Relaxed point defects in Cs2PtI6O18 (R-3)

Each is one defect in a periodic cell, named by the atoms that it adds and removes. Nearby atoms may have rearranged, and its site needn't be the most stable one. Unless it was free, the lattice is the bulk crystal's, which may come from another functional.

F in place of one O atom (Cs4FI12O35Pt2, charge +1), loosely relaxed in r2SCAN:
54
Lattice="5.841 -3.3723 7.8174 -5.841 -3.3723 7.8174 0 -6.7446 -7.8174" pbc="T T T"
Cs 0.019 -6.744 -3.856
O -2.461 -8.153 -2.387
O 2.476 -8.131 -2.351
O 0.117 -4.076 -2.146
I 2.608 -9.529 -1.236
O -4.447 -9.411 -1.223
O 4.493 -9.378 -1.224
I -3.752 -7.649 -1.248
O 0.032 -1.724 -1.109
Cs -0.055 -6.771 -0.095
Pt 0.016 -0.06 0.021
O -2.911 -7.748 0.342
O 2.301 -8.753 0.356
O 0.866 -3.829 0.504
O -0.027 -10.65 1.51
O 3.397 -4.675 1.477
O -3.522 -4.793 1.645
I 1.974 -4.108 2.352
I 1.079 -9.81 2.65
O -0.034 -8.276 2.632
O 1.35 -5.854 2.587
I -3.291 -6.218 2.7
O -1.422 -5.875 2.709
O 3.554 -8.126 3.545
O -0.593 -2.963 3.517
O -2.938 -9.12 3.602
Pt -0.002 -6.686 3.861
F 2.921 -4.29 4.115
O 0.515 -10.46 4.234
O -3.646 -5.521 4.338
O -1.327 -7.485 5.116
O 1.366 -7.516 5.078
I 3.232 -7.326 5.125
O 0.06 -5.113 5.101
I -1.11 -3.626 5.114
I -2.052 -9.242 5.164
O -0.013 -2.765 6.239
O -3.287 -8.671 6.345
O 3.381 -8.685 6.279
I -4.552 -6.503 6.61
O -0.537 -9.76 7.482
O 2.867 -5.731 7.453
O -2.293 -4.738 7.483
Cs 0.024 -6.738 7.84
O 0.024 -11.948 9.038
I -1.115 -10.448 9.042
I 3.685 -5.886 9.052
O -4.466 -4.216 9.078
O 4.462 -4.168 9.075
I -2.588 -3.944 9.074
O -0.064 -9.618 10.234
O -2.427 -5.346 10.192
O 2.395 -5.347 10.173
Cs -0.006 -6.76 11.675

F in place of one O atom (Cs4FI12O35Pt2, charge -1), loosely relaxed in r2SCAN:
54
Lattice="5.841 -3.3723 7.8174 -5.841 -3.3723 7.8174 0 -6.7446 -7.8174" pbc="T T T"
Cs 0.004 -6.764 -3.872
O -0.067 -3.738 -2.601
O -2.432 -8.036 -2.307
O 2.371 -8.075 -2.123
I 0.972 -3.046 -1.312
O -0.022 -1.454 -1.292
O -4.421 -9.256 -1.155
I -3.691 -7.499 -1.152
I 2.578 -9.526 -1.072
O 4.459 -9.176 -1.067
Pt -5.814 -10.057 0.042
Cs 0.092 -6.713 -0.022
O 0.232 -3.73 0.166
O -2.814 -7.658 0.416
O 2.265 -8.709 0.529
O 2.895 -5.294 0.913
I 4.606 -7.025 1.125
I -2.073 -2.532 1.287
O 0.041 -10.659 1.537
O -3.364 -4.846 1.533
I 2.469 -4.468 2.537
I 1.163 -9.843 2.682
O 0.108 -8.274 2.669
I -3.095 -6.145 2.733
O -1.222 -5.874 2.686
O 1.844 -6.117 3.338
O -2.886 -9.522 3.411
O -0.571 -2.983 3.626
O 3.422 -8.358 3.704
Pt 0.049 -6.763 3.992
O 0.533 -10.47 4.257
O -3.45 -5.255 4.255
O -1.622 -7.522 4.825
F 2.953 -3.899 4.879
I -2.194 -9.333 5.066
I 3.132 -7.378 5.18
I -1.118 -3.655 5.2
O 1.253 -7.669 5.312
O -0.034 -5.211 5.27
O -3.639 -8.7 5.914
O 3.405 -8.65 6.428
O -0.03 -2.81 6.35
O -0.649 -9.737 7.37
O -2.273 -4.764 7.353
O 2.911 -5.817 7.527
Cs 0.002 -6.787 7.934
O -4.427 -4.243 8.997
I -2.552 -4.021 8.975
O 0.082 -11.82 9.056
O 4.47 -4.138 9.061
O -2.304 -5.499 9.971
O -0.28 -9.388 10.074
O 2.458 -5.379 10.219
Cs -0.01 -6.693 11.77

F in place of one O atom (Cs4FI12O35Pt2, charge -3), loosely relaxed in r2SCAN:
54
Lattice="5.841 -3.3723 7.8174 -5.841 -3.3723 7.8174 0 -6.7446 -7.8174" pbc="T T T"
Cs 0.072 -6.84 -3.888
O -0.102 -3.746 -2.642
O 2.417 -8.249 -2.335
O -2.396 -8.041 -2.257
O 1.767 -5.498 -1.706
I 0.958 -3.13 -1.337
O 0.041 -1.477 -1.343
I 2.573 -9.581 -1.157
O -4.422 -9.249 -1.175
O 4.458 -9.272 -1.108
Pt -5.783 -10.107 0.025
Cs -0.107 -6.761 0.031
O 0.158 -3.753 0.147
O 2.223 -8.678 0.376
O -2.995 -7.533 0.393
O 3.409 -5.263 0.804
I -2.51 -10.619 1.233
I -2.105 -2.55 1.28
O -0.021 -10.608 1.46
I 2.892 -4.59 2.531
I 1.101 -9.758 2.611
O 0.033 -8.233 2.561
O -1.416 -5.841 2.588
I -3.265 -6.125 2.672
O 2.833 -6.388 3.099
O -0.717 -2.937 3.561
O -2.857 -8.98 3.655
O 3.351 -8.729 3.824
Pt -0.053 -6.67 3.826
O 0.523 -10.43 4.182
O -3.552 -5.336 4.274
F 2.853 -4.237 4.779
O 1.212 -7.532 5.123
I 3.079 -7.477 5.087
O -0.096 -5.141 5.135
I -1.166 -3.627 5.167
I -2.409 -9.103 5.414
O -1.87 -7.438 5.763
O -0.025 -2.755 6.254
O 3.164 -8.681 6.493
I 2.087 -10.807 6.572
O -0.337 -9.902 7.413
O 2.92 -5.748 7.504
O -2.15 -4.637 7.463
Cs 0.048 -6.747 7.839
I -1.101 -10.446 8.961
O -4.376 -4.229 8.984
O 0.101 -11.963 9.147
O 4.54 -4.206 9.079
O 2.285 -8.082 9.42
O -0.092 -9.528 10.135
O -2.298 -5.278 10.136
O 2.434 -5.314 10.184
Cs 0.087 -6.619 11.771

F in place of one O atom (Cs4FI12O35Pt2, charge -2, atomic moments summing to 0.9 μB), loosely relaxed in r2SCAN:
54
Lattice="5.841 -3.3723 7.8174 -5.841 -3.3723 7.8174 0 -6.7446 -7.8174" pbc="T T T"
Cs -0.051 -6.801 -3.858
O -0.045 -3.702 -2.662
O -2.458 -8.037 -2.327
O 2.336 -8.128 -2.119
O 1.979 -5.43 -1.843
I 0.994 -3.067 -1.349
O 0.017 -1.459 -1.309
O -4.428 -9.229 -1.154
I -3.708 -7.455 -1.181
I 2.573 -9.561 -1.066
O 4.451 -9.197 -1.046
Pt -5.794 -10.073 0.043
Cs 0.069 -6.722 0.049
O 0.234 -3.751 0.122
O -2.839 -7.606 0.393
O 2.254 -8.743 0.532
O 3.095 -5.316 0.892
I -2.066 -2.568 1.285
O 0.047 -10.657 1.526
O -3.434 -4.823 1.536
I 2.684 -4.47 2.536
O 0.095 -8.27 2.65
I 1.151 -9.816 2.68
I -3.165 -6.13 2.736
O -1.31 -5.876 2.681
O -2.991 -9.508 3.444
O 2.067 -6.071 3.361
O -0.581 -2.994 3.614
O 3.413 -8.404 3.669
Pt 0.023 -6.733 3.97
O 0.529 -10.453 4.256
O -3.505 -5.222 4.255
O -1.831 -7.542 4.934
F 3.019 -3.893 4.869
I -2.349 -9.298 5.125
I 3.13 -7.385 5.123
I -1.133 -3.644 5.201
O 1.271 -7.632 5.285
O -0.069 -5.188 5.275
O -0.051 -2.771 6.341
O 3.408 -8.683 6.374
O -0.552 -9.793 7.378
O -2.225 -4.71 7.378
O 2.912 -5.826 7.529
Cs -0.007 -6.795 7.889
I -1.194 -10.418 8.945
O -4.391 -4.243 8.988
I -2.523 -3.955 8.992
O 0.1 -11.867 9.092
O 4.51 -4.189 9.065
O -2.244 -5.41 9.999
O -0.222 -9.432 10.089
O 2.485 -5.391 10.226
Cs 0.039 -6.639 11.782

F in place of one O atom (Cs4FI12O35Pt2, atomic moments summing to 0.8 μB), loosely relaxed in r2SCAN:
54
Lattice="5.841 -3.3723 7.8174 -5.841 -3.3723 7.8174 0 -6.7446 -7.8174" pbc="T T T"
Pt 0.002 -6.751 -7.796
Cs -0.009 -6.731 -3.857
O 2.46 -8.228 -2.434
O -2.492 -8.132 -2.428
O -0.013 -4.117 -1.932
O 4.482 -9.377 -1.251
I -3.756 -7.604 -1.272
O -4.47 -9.36 -1.233
O 0.037 -1.658 -1.114
Cs 0.014 -6.736 -0.1
O 2.307 -8.748 0.305
O -2.881 -7.731 0.3
O 0.858 -3.938 0.983
O -3.342 -4.817 1.301
O 0.052 -10.678 1.472
O 3.446 -4.724 1.62
I 1.938 -4.198 2.444
I -3.185 -6.116 2.527
O -1.306 -5.951 2.547
I 1.138 -9.855 2.634
O -0.006 -8.346 2.649
O 1.454 -6.011 2.7
O -2.955 -9.168 3.514
O -0.661 -2.944 3.522
O 3.565 -8.064 3.57
Pt 0.001 -6.739 3.856
O -3.455 -5.186 4.045
O 0.57 -10.528 4.208
F 3.037 -4.555 4.452
I -2.099 -9.26 5.094
O -1.425 -7.492 5.054
O 1.325 -7.541 5.123
O 0.004 -5.13 5.056
I -1.171 -3.638 5.103
I 3.201 -7.308 5.164
O -3.387 -8.718 6.225
O 3.346 -8.731 6.249
O -0.067 -2.802 6.241
I -4.526 -6.431 6.501
I 2.604 -2.841 6.551
O -2.389 -4.755 7.414
O -0.651 -9.7 7.457
O 2.873 -5.71 7.457
Cs -0.014 -6.712 7.833
O -0.013 -11.875 9.017
I 3.727 -5.89 9.036
I -2.601 -3.929 9.013
I -1.152 -10.362 9.057
O -4.476 -4.114 9.102
O 4.456 -4.141 9.076
O -2.399 -5.306 10.132
O 0.004 -9.537 10.158
O 2.432 -5.402 10.177
Cs -0.107 -6.78 11.674
